Relaxed surfaces of Cr2Se3 (P-31c)

Miller indices refer to the conventional cell with roughly a = 6.3 Å, c = 11.8 Å. A slab's termination, or an adsorbate's site, needn't be the most stable one. Unless it was free, the lattice is the bulk crystal's, which may come from another functional.

A (0001) slab (16 Cr and 24 Se atoms, net moment 48 μB), relaxed in r2SCAN:
40
Lattice="6.3336 0 0 0 10.9701 0 0 0 26.0712" pbc="T T F"
Cr 3.218 9.141 7.458
Se 1.114 9.186 8.649
Se 0.963 1.841 8.682
Se 4.215 3.717 8.687
Se 1.078 5.412 8.682
Se 4.193 7.3 8.663
Se 4.26 10.939 8.668
Cr 3.1 1.877 9.946
Cr 0.071 7.272 9.964
Cr 0.062 0.039 10.134
Cr 6.293 3.664 10.095
Cr 3.114 5.443 10.13
Cr 3.192 9.13 10.313
Se 2.126 0.045 11.549
Se 5.217 1.82 11.479
Se 2.124 3.602 11.508
Se 5.294 5.564 11.48
Se 2.052 7.284 11.546
Se 5.358 9.107 11.519
Cr 3.205 1.833 13.02
Cr 6.295 7.318 13.051
Se 1.115 1.799 14.526
Se 1.04 5.53 14.523
Se 4.206 0.079 14.591
Se 4.142 3.622 14.552
Se 4.284 7.305 14.592
Se 1.043 9.087 14.564
Cr 6.309 3.645 15.758
Cr 3.105 5.524 15.937
Cr 0.053 10.928 15.941
Cr 3.207 9.149 15.976
Cr 3.096 1.787 16.107
Cr 0.067 7.362 16.126
Se 5.307 1.815 17.408
Se 2.053 3.701 17.422
Se 5.241 5.454 17.403
Se 2.204 7.326 17.389
Se 5.286 9.202 17.384
Se 2.089 10.898 17.389
Cr 6.282 3.656 18.613

A (0001) slab (8 Cr and 12 Se atoms, net moment 24.1 μB), relaxed in r2SCAN with the first 10 atoms held:
20
Lattice="6.3336 0 0 -3.1668 5.485 0 0 0 24.5271" pbc="T T F"
Cr 3.167 1.828 9.932
Cr 0 0 10.088
Cr 0 3.657 10.244
Se 2.114 0.086 11.491
Se 5.202 1.788 11.491
Se 2.184 3.611 11.491
Cr 3.167 1.828 13.036
Se 4.219 0.086 14.58
Se 1.132 1.788 14.58
Se 4.149 3.611 14.58
Cr 0 3.657 7.365
Se 1.007 1.822 8.614
Se -2.092 3.702 8.614
Se 1.085 5.446 8.614
Cr 0 3.657 15.931
Cr 0 0 15.987
Cr 3.167 1.828 16.194
Se -0.985 1.842 17.361
Se 2.064 3.711 17.361
Se -1.079 5.417 17.361

A (2-1-12) slab (32 Cr and 48 Se atoms, net moment 96 μB), relaxed in r2SCAN:
80
Lattice="10.9701 0 0 0 13.3845 0 0 0 25.4392" pbc="T T F"
Se 1.777 3.598 7.787
Se 3.703 10.495 8.134
Se 8.996 3.729 8.23
Se 7.469 10.487 8.226
Se 5.564 3.803 8.251
Se 10.867 10.509 8.251
Cr 7.223 2 8.63
Cr 9.152 8.752 8.635
Se 1.824 0.467 8.732
Cr 3.657 2.202 8.722
Cr 10.95 2.165 8.724
Se 0.138 7.128 8.724
Se 3.702 7.23 8.653
Cr 1.873 9.056 8.734
Se 5.362 0.387 8.807
Se 9.154 0.384 8.826
Se 7.263 7.111 8.831
Cr 5.52 9.051 8.767
Cr 1.97 5.588 9.058
Cr 7.305 4.741 9.854
Cr 9.171 11.472 9.894
Se 7.277 2.446 11.048
Se 3.631 2.381 11.135
Se 0.031 2.46 11.124
Se 9.169 9.147 11.063
Cr 1.795 0.567 11.23
Cr 3.712 7.31 11.218
Se 1.876 9.098 11.158
Se 5.448 9.17 11.176
Cr 5.51 0.667 11.308
Cr 10.941 7.399 11.31
Cr 9.131 0.802 11.41
Cr 7.319 7.492 11.411
Se 9.1 5.682 11.511
Se 7.358 12.357 11.522
Se 1.815 5.593 11.572
Se 5.564 5.656 11.588
Se 3.679 12.315 11.631
Se 10.889 12.341 11.582
Cr 1.841 3.224 12.709
Cr 3.644 10.058 12.73
Se 1.806 0.967 13.808
Se 5.567 0.941 13.857
Se 9.097 0.925 13.917
Se 7.355 7.6 13.929
Se 10.891 7.626 13.851
Se 3.67 7.689 13.867
Cr 9.136 5.79 14.028
Cr 7.324 12.481 14.029
Cr 5.514 5.883 14.129
Cr 10.945 12.615 14.131
Cr 1.773 5.973 14.221
Cr 3.69 12.715 14.209
Se 0.037 4.112 14.263
Se 3.609 4.184 14.281
Se 5.454 10.822 14.315
Se 1.854 10.902 14.304
Se 7.286 4.135 14.376
Se 9.178 10.836 14.391
Cr 7.284 1.811 15.545
Cr 9.15 8.541 15.585
Cr 3.515 7.694 16.382
Se 9.192 6.171 16.608
Se 0.123 12.895 16.632
Se 7.301 12.899 16.614
Cr 3.612 4.226 16.705
Cr 10.935 4.231 16.673
Se 5.347 6.155 16.715
Cr 1.828 11.08 16.717
Cr 5.505 11.117 16.715
Se 3.661 12.815 16.707
Cr 7.303 4.53 16.804
Se 1.783 6.052 16.787
Cr 9.232 11.282 16.809
Se 5.588 2.774 17.189
Se 8.986 2.796 17.213
Se 10.891 9.479 17.188
Se 7.46 9.554 17.209
Se 1.782 2.788 17.305
Se 3.708 9.684 17.652

A (2-1-11) slab (32 Cr and 48 Se atoms, net moment 96 μB), relaxed in r2SCAN with the first 28 atoms held:
80
Lattice="10.9701 0 0 5.485 12.209 0 0 0 26.478" pbc="T T F"
Se 14.581 8.956 11.512
Se 11.056 8.938 11.58
Cr 3.657 1.204 11.692
Se 12.758 5.7 11.728
Se 7.273 8.917 11.656
Se 5.571 5.68 11.804
Se 9.096 5.661 11.872
Cr 7.313 3.9 12.416
Cr 10.97 4.051 12.457
Cr 3.657 4.202 12.497
Se 1.874 2.441 13.041
Se 5.399 2.422 13.109
Se 9.182 2.402 13.186
Cr 7.313 6.898 13.221
Se 5.399 11.373 13.333
Se 9.182 11.394 13.257
Se 12.844 11.355 13.401
Cr 14.627 9.594 13.945
Cr 10.97 9.745 13.986
Cr 7.313 9.895 14.026
Se 5.571 8.116 14.638
Se 9.096 8.134 14.57
Se 12.758 8.096 14.715
Cr 9.142 0.383 14.75
Se 7.273 4.879 14.786
Se 3.611 4.84 14.93
Se 11.056 4.858 14.862
Cr 1.828 3.079 15.475
Se 3.634 0.488 7.049
Se 7.444 0.636 7.279
Se 10.836 0.733 7.285
Cr 14.701 11.238 8.053
Cr 7.304 11.537 8.105
Cr 10.908 11.499 8.076
Se 7.288 6.296 8.529
Se 5.613 9.709 8.523
Se 9.107 9.786 8.478
Se 12.747 9.727 8.573
Se 3.538 6.348 8.721
Se 11.086 6.422 8.715
Cr 9.095 1.832 8.767
Cr 12.771 4.741 9.443
Cr 5.5 5.004 9.481
Cr 9.114 5.114 9.53
Se 7.357 3.275 9.923
Se 10.825 3.257 9.982
Se 3.702 3.209 10.075
Cr 12.796 7.687 10.101
Se 14.657 12.172 10.34
Se 1.849 0.001 10.4
Se 5.441 0.048 10.359
Cr 9.166 10.429 10.868
Cr 5.493 10.512 10.9
Cr 12.782 10.678 10.982
Cr 5.452 3.228 15.529
Cr 9.203 3.331 15.578
Se 10.939 1.526 16.087
Se 3.686 1.582 16.119
Se 7.352 1.605 16.076
Cr 12.796 6.099 16.332
Se 10.85 10.538 16.448
Se 14.651 10.594 16.368
Se 7.352 10.53 16.523
Cr 9.15 8.733 16.934
Cr 5.453 8.862 16.971
Cr 12.769 9.042 17.007
Cr 7.41 5.507 17.251
Se 3.538 7.439 17.728
Cr 9.124 11.885 17.717
Se 11.091 7.363 17.751
Se 12.742 4.043 17.886
Se 9.161 4.025 18.044
Se 5.616 4.061 17.973
Se 7.273 7.673 18.214
Cr 7.372 2.202 18.425
Cr 10.978 2.185 18.404
Cr 3.669 2.499 18.434
Se 5.364 0.849 19.195
Se 1.985 0.894 19.234
Se 9.178 0.897 19.329

A (11-20) slab (32 Cr and 48 Se atoms, net moment 96 μB), relaxed in r2SCAN:
80
Lattice="10.9701 0 0 0 11.7912 0 0 0 26.044" pbc="T T F"
Se 9.153 1.318 7.137
Se 1.817 7.214 7.137
Se 1.94 1.349 7.288
Se 5.326 1.43 7.26
Se 9.03 7.244 7.288
Se 5.644 7.326 7.26
Cr 10.93 0.25 8.358
Cr 7.335 0.365 8.364
Cr 3.623 2.876 8.441
Cr 7.306 5.832 8.377
Cr 0.04 6.145 8.358
Cr 3.635 6.26 8.364
Cr 7.347 8.772 8.441
Cr 3.664 11.728 8.377
Se 5.345 4.543 9.244
Se 1.883 4.568 9.187
Se 5.625 10.439 9.244
Se 9.087 10.464 9.187
Se 9.214 4.51 9.35
Se 1.756 10.406 9.35
Se 3.694 1.384 10.406
Se 10.904 1.487 10.445
Se 7.276 7.279 10.406
Se 0.066 7.383 10.445
Se 7.335 1.487 10.502
Se 3.635 7.383 10.502
Cr 9.147 3.015 11.438
Cr 1.839 5.795 11.423
Cr 5.451 5.874 11.438
Cr 1.823 8.911 11.438
Cr 9.131 11.69 11.423
Cr 5.519 11.769 11.438
Cr 1.804 0.155 11.454
Cr 9.166 6.05 11.454
Se 7.347 4.504 12.415
Se 3.623 10.399 12.415
Se 3.671 4.465 12.547
Se 10.923 4.508 12.485
Se 0.047 10.404 12.485
Se 7.299 10.36 12.547
Se 9.156 1.431 13.497
Se 1.814 7.326 13.497
Se 1.862 1.392 13.629
Se 5.438 1.387 13.559
Se 5.532 7.283 13.559
Se 9.108 7.287 13.629
Cr 10.936 0.022 14.606
Cr 7.324 0.101 14.621
Cr 3.662 2.88 14.606
Cr 7.289 5.741 14.59
Cr 0.034 5.917 14.606
Cr 3.646 5.996 14.621
Cr 7.308 8.776 14.606
Cr 3.681 11.637 14.59
Se 1.85 4.409 15.542
Se 9.12 10.304 15.542
Se 5.419 4.408 15.599
Se 9.179 4.512 15.638
Se 5.551 10.304 15.599
Se 1.791 10.408 15.638
Se 3.729 1.386 16.694
Se 7.241 7.281 16.694
Se 10.83 1.352 16.8
Se 0.14 7.248 16.8
Se 7.368 1.328 16.857
Se 3.602 7.223 16.857
Cr 9.108 3.019 17.603
Cr 1.862 8.915 17.603
Cr 1.821 0.063 17.667
Cr 1.85 5.531 17.68
Cr 5.445 5.646 17.686
Cr 9.149 5.959 17.667
Cr 9.12 11.426 17.68
Cr 5.525 11.541 17.686
Se 7.425 4.547 18.756
Se 10.811 4.465 18.784
Se 0.159 10.361 18.784
Se 3.545 10.443 18.756
Se 3.668 4.578 18.907
Se 7.302 10.473 18.907
